Relaxed crystal structures

MgTaRu2 (Fm-3m), relaxed in r2SCAN+rVV10:
{"group": "Fm-3m", "cell": {"a": 6.203}, "sites": [["Mg", "4a", 0, 0, 0], ["Ta", "4b", 0.5, 0.5, 0.5], ["Ru", "8c", 0.25, 0.25, 0.25]]}

MgRuB4 (Pbam), relaxed in r2SCAN+rVV10:
{"group": "Pbam", "cell": {"a": 5.842, "b": 11.194, "c": 3.416}, "sites": [["Mg", "4g", 0.1273, 0.1503, 0], ["Ru", "4g", 0.1404, 0.4109, 0], ["B", "4h", 0.2952, 0.314, 0.5], ["B", "4h", 0.3676, 0.4713, 0.5], ["B", "4h", 0.3849, 0.0502, 0.5], ["B", "4h", 0.4815, 0.196, 0.5]]}

Mg2RuB6 (Pbam), relaxed in r2SCAN+rVV10:
{"group": "Pbam", "cell": {"a": 8.85, "b": 10.982, "c": 3.438}, "sites": [["Mg", "4g", 0.83, 0.0865, 0], ["Mg", "4g", 0.445, 0.13, 0], ["Ru", "4g", 0.1436, 0.18, 0], ["B", "4h", 0.0554, 0.0639, 0.5], ["B", "4h", 0.2567, 0.0789, 0.5], ["B", "4h", 0.2984, 0.2397, 0.5], ["B", "4h", 0.133, 0.3198, 0.5], ["B", "4h", 0.4808, 0.2886, 0.5], ["B", "4h", 0.0929, 0.4748, 0.5]]}

ScMgRuB6 (Pbam), relaxed in r2SCAN+rVV10:
{"group": "Pbam", "cell": {"a": 8.784, "b": 11.038, "c": 3.454}, "sites": [["Sc", "4g", 0.8259, 0.0858, 0], ["Mg", "4g", 0.444, 0.1287, 0], ["Ru", "4g", 0.1405, 0.1802, 0], ["B", "4h", 0.055, 0.0654, 0.5], ["B", "4h", 0.2557, 0.0791, 0.5], ["B", "4h", 0.2949, 0.2385, 0.5], ["B", "4h", 0.1294, 0.3193, 0.5], ["B", "4h", 0.4797, 0.288, 0.5], ["B", "4h", 0.0949, 0.474, 0.5]]}

MgRu3B4 (P63/m), relaxed in r2SCAN+rVV10:
{"group": "P6_3/m", "cell": {"a": 7.797, "c": 3.067}, "sites": [["Mg", "2c", "1/3", "2/3", 0.25], ["Ru", "6h", 0.3294, 0.0926, 0.25], ["B", "6h", 0.5795, 0.0458, 0.25], ["B", "2b", 0, 0, 0]]}

MgRuAlB6 (Pbam), relaxed in r2SCAN+rVV10:
{"group": "Pbam", "cell": {"a": 8.749, "b": 10.929, "c": 3.389}, "sites": [["Mg", "4g", 0.8351, 0.0841, 0], ["Al", "4g", 0.4443, 0.1346, 0], ["Ru", "4g", 0.1473, 0.185, 0], ["B", "4h", 0.0578, 0.0649, 0.5], ["B", "4h", 0.2586, 0.0801, 0.5], ["B", "4h", 0.3001, 0.242, 0.5], ["B", "4h", 0.1327, 0.3228, 0.5], ["B", "4h", 0.484, 0.2888, 0.5], ["B", "4h", 0.0923, 0.4763, 0.5]]}

MgRuAlB6 (Pbam), relaxed in r2SCAN:
{"group": "Pbam", "cell": {"a": 8.753, "b": 10.936, "c": 3.395}, "sites": [["Mg", "4g", 0.8354, 0.0841, 0], ["Al", "4g", 0.4443, 0.1347, 0], ["Ru", "4g", 0.1474, 0.1851, 0], ["B", "4h", 0.0579, 0.065, 0.5], ["B", "4h", 0.2587, 0.0802, 0.5], ["B", "4h", 0.3001, 0.242, 0.5], ["B", "4h", 0.1327, 0.3228, 0.5], ["B", "4h", 0.4841, 0.2888, 0.5], ["B", "4h", 0.0922, 0.4763, 0.5]]}

Mg3Ru3Al2B16 (P-62m), relaxed in r2SCAN+rVV10:
{"group": "P-62m", "cell": {"a": 8.622, "c": 3.398}, "sites": [["Mg", "3f", 0.7623, 0, 0], ["Ru", "3f", 0.3959, 0, 0], ["Al", "2c", "1/3", "2/3", 0], ["B", "1b", 0, 0, 0.5], ["B", "3g", 0.2098, 0, 0.5], ["B", "6k", 0.4306, 0.1844, 0.5], ["B", "6k", 0.5926, 0.1115, 0.5]]}

Mg4ReRu3B16 (Pm), relaxed in r2SCAN+rVV10:
{"group": "Pm", "cell": {"a": 5.85, "b": 3.431, "c": 11.204, "beta": 89.94}, "sites": [["Mg", "1a", 0.127, 0, 0.15], ["Mg", "1a", 0.8748, 0, 0.8563], ["Mg", "1a", 0.3791, 0, 0.6568], ["Mg", "1a", 0.6313, 0, 0.3479], ["Re", "1a", 0.141, 0, 0.4171], ["Ru", "1a", 0.868, 0, 0.5897], ["Ru", "1a", 0.3593, 0, 0.9134], ["Ru", "1a", 0.6434, 0, 0.0917], ["B", "1b", 0.2984, 0.5, 0.3176], ["B", "1b", 0.7078, 0.5, 0.6895], ["B", "1b", 0.2069, 0.5, 0.8172], ["B", "1b", 0.7956, 0.5, 0.1887], ["B", "1b", 0.3713, 0.5, 0.4752], ["B", "1b", 0.6351, 0.5, 0.5346], ["B", "1b", 0.1346, 0.5, 0.9747], ["B", "1b", 0.8691, 0.5, 0.0318], ["B", "1b", 0.3867, 0.5, 0.0536], ["B", "1b", 0.6161, 0.5, 0.9533], ["B", "1b", 0.1164, 0.5, 0.5555], ["B", "1b", 0.8839, 0.5, 0.454], ["B", "1b", 0.4846, 0.5, 0.1986], ["B", "1b", 0.5216, 0.5, 0.8079], ["B", "1b", 0.0181, 0.5, 0.7005], ["B", "1b", 0.9843, 0.5, 0.3068]]}

MgReB4 (Pbam), no spin, relaxed in r2SCAN+rVV10:
{"group": "Pbam", "cell": {"a": 5.905, "b": 11.274, "c": 3.439}, "sites": [["Mg", "4g", 0.1232, 0.1501, 0], ["Re", "4g", 0.1332, 0.4154, 0], ["B", "4h", 0.2939, 0.3141, 0.5], ["B", "4h", 0.3691, 0.4697, 0.5], ["B", "4h", 0.3827, 0.0513, 0.5], ["B", "4h", 0.4832, 0.1975, 0.5]]}

Mg4Ru3OsB16 (Pm), relaxed in r2SCAN+rVV10:
{"group": "Pm", "cell": {"a": 5.844, "b": 3.425, "c": 11.195, "beta": 89.94}, "sites": [["Mg", "1a", 0.127, 0, 0.15], ["Mg", "1a", 0.8737, 0, 0.8527], ["Mg", "1a", 0.3744, 0, 0.6536], ["Mg", "1a", 0.6298, 0, 0.3503], ["Os", "1a", 0.1417, 0, 0.4119], ["Ru", "1a", 0.8613, 0, 0.5912], ["Ru", "1a", 0.3599, 0, 0.9128], ["Ru", "1a", 0.6417, 0, 0.0912], ["B", "1b", 0.2972, 0.5, 0.3161], ["B", "1b", 0.7056, 0.5, 0.688], ["B", "1b", 0.206, 0.5, 0.8162], ["B", "1b", 0.7959, 0.5, 0.1877], ["B", "1b", 0.3681, 0.5, 0.4741], ["B", "1b", 0.6337, 0.5, 0.5308], ["B", "1b", 0.1336, 0.5, 0.9733], ["B", "1b", 0.8684, 0.5, 0.0306], ["B", "1b", 0.3859, 0.5, 0.0524], ["B", "1b", 0.6158, 0.5, 0.9519], ["B", "1b", 0.1157, 0.5, 0.5525], ["B", "1b", 0.885, 0.5, 0.452], ["B", "1b", 0.4835, 0.5, 0.1979], ["B", "1b", 0.5197, 0.5, 0.8062], ["B", "1b", 0.0199, 0.5, 0.6982], ["B", "1b", 0.9819, 0.5, 0.306]]}

Mg8Ru5Os3B32 (Pm), relaxed in r2SCAN+rVV10:
{"group": "Pm", "cell": {"a": 5.846, "b": 6.854, "c": 11.198, "beta": 89.97}, "sites": [["Mg", "1a", 0.127, 0, 0.15], ["Mg", "1a", 0.8723, 0, 0.8504], ["Mg", "1a", 0.3734, 0, 0.6502], ["Mg", "1a", 0.6277, 0, 0.3498], ["Mg", "1b", 0.1259, 0.5, 0.1494], ["Mg", "1b", 0.8735, 0.5, 0.8511], ["Mg", "1b", 0.3732, 0.5, 0.651], ["Mg", "1b", 0.6281, 0.5, 0.3485], ["Os", "1a", 0.1401, 0, 0.4114], ["Ru", "1a", 0.8585, 0, 0.5901], ["Os", "1a", 0.3606, 0, 0.9118], ["Ru", "1a", 0.6407, 0, 0.0892], ["Ru", "1b", 0.1421, 0.5, 0.4097], ["Os", "1b", 0.8612, 0.5, 0.5896], ["Ru", "1b", 0.3574, 0.5, 0.9093], ["Ru", "1b", 0.6409, 0.5, 0.0896], ["B", "2c", 0.2957, 0.2493, 0.3142], ["B", "2c", 0.705, 0.2502, 0.6861], ["B", "2c", 0.2051, 0.2488, 0.8144], ["B", "2c", 0.795, 0.2502, 0.186], ["B", "2c", 0.3677, 0.2497, 0.4718], ["B", "2c", 0.633, 0.2507, 0.5286], ["B", "2c", 0.1329, 0.2494, 0.9719], ["B", "2c", 0.8676, 0.2499, 0.029], ["B", "2c", 0.3854, 0.2514, 0.0506], ["B", "2c", 0.6157, 0.2511, 0.9501], ["B", "2c", 0.1157, 0.2502, 0.5506], ["B", "2c", 0.885, 0.2503, 0.45], ["B", "2c", 0.4821, 0.2499, 0.1961], ["B", "2c", 0.5189, 0.2493, 0.8044], ["B", "2c", 0.0188, 0.2494, 0.6962], ["B", "2c", 0.9812, 0.2495, 0.3042]]}

Mg8Ru5Os3B32 (Pmm2), relaxed in r2SCAN+rVV10:
{"group": "Pmm2", "cell": {"a": 9.15, "b": 6.847, "c": 7.176}, "sites": [["Mg", "2e", 0.3014, 0, 0], ["Mg", "2e", 0.1993, 0, 0.4993], ["Mg", "2f", 0.3033, 0.5, 0.0004], ["Mg", "2f", 0.2004, 0.5, 0.4989], ["Os", "1a", 0, 0, 0.1783], ["Ru", "1a", 0, 0, 0.8173], ["Ru", "1b", 0, 0.5, 0.1808], ["Os", "1b", 0, 0.5, 0.8198], ["Os", "1c", 0.5, 0, 0.6786], ["Ru", "1c", 0.5, 0, 0.3197], ["Ru", "1d", 0.5, 0.5, 0.6829], ["Ru", "1d", 0.5, 0.5, 0.3188], ["B", "4i", 0.0945, 0.2503, -0.001], ["B", "4i", 0.4058, 0.2508, 0.4991], ["B", "4i", 0.1602, 0.2498, 0.2232], ["B", "4i", 0.1601, 0.2503, 0.7749], ["B", "4i", 0.34, 0.2494, 0.7232], ["B", "4i", 0.3403, 0.25, 0.2749], ["B", "2g", 0, 0.2495, 0.3779], ["B", "2g", 0, 0.2505, 0.6201], ["B", "2h", 0.5, 0.2491, 0.8786], ["B", "2h", 0.5, 0.2498, 0.1208]]}
